Relaxed surfaces of NbAlO4 (C2/m)

Miller indices refer to the conventional cell with roughly a = 12.2 Å, b = 3.8 Å, c = 6.5 Å, beta = 107.5°. A slab's termination, or an adsorbate's site, needn't be the most stable one. Unless it was free, the lattice is the bulk crystal's, which may come from another functional.

A (001) slab (4 Al, 4 Nb and 16 O atoms), relaxed in r2SCAN:
24
Lattice="3.7694 0 0 -1.8847 5.9138 0 0 0 25.9409" pbc="T T F"
O 1.885 5.85 7.428
O 1.885 2.09 7.647
O 0 3.622 7.743
Al 0 1.694 7.866
Nb 1.885 4.141 8.138
O 0 1.556 9.676
O 1.885 4.296 9.921
Nb 0 1.804 11.438
O 0 3.775 11.736
Al 1.885 4.177 11.787
O 1.885 2.177 11.914
O 0 0.052 12.201
O 1.885 4.049 13.739
O 0 1.924 14.027
O 1.885 0.326 14.205
Al 1.885 5.838 14.154
Nb 1.885 2.298 14.503
O 1.885 5.719 16.02
O 1.885 2.546 16.265
Nb 1.885 5.875 17.803
Al 1.885 2.407 18.075
O 1.885 0.479 18.198
O 0 2.011 18.294
O 1.885 4.165 18.513
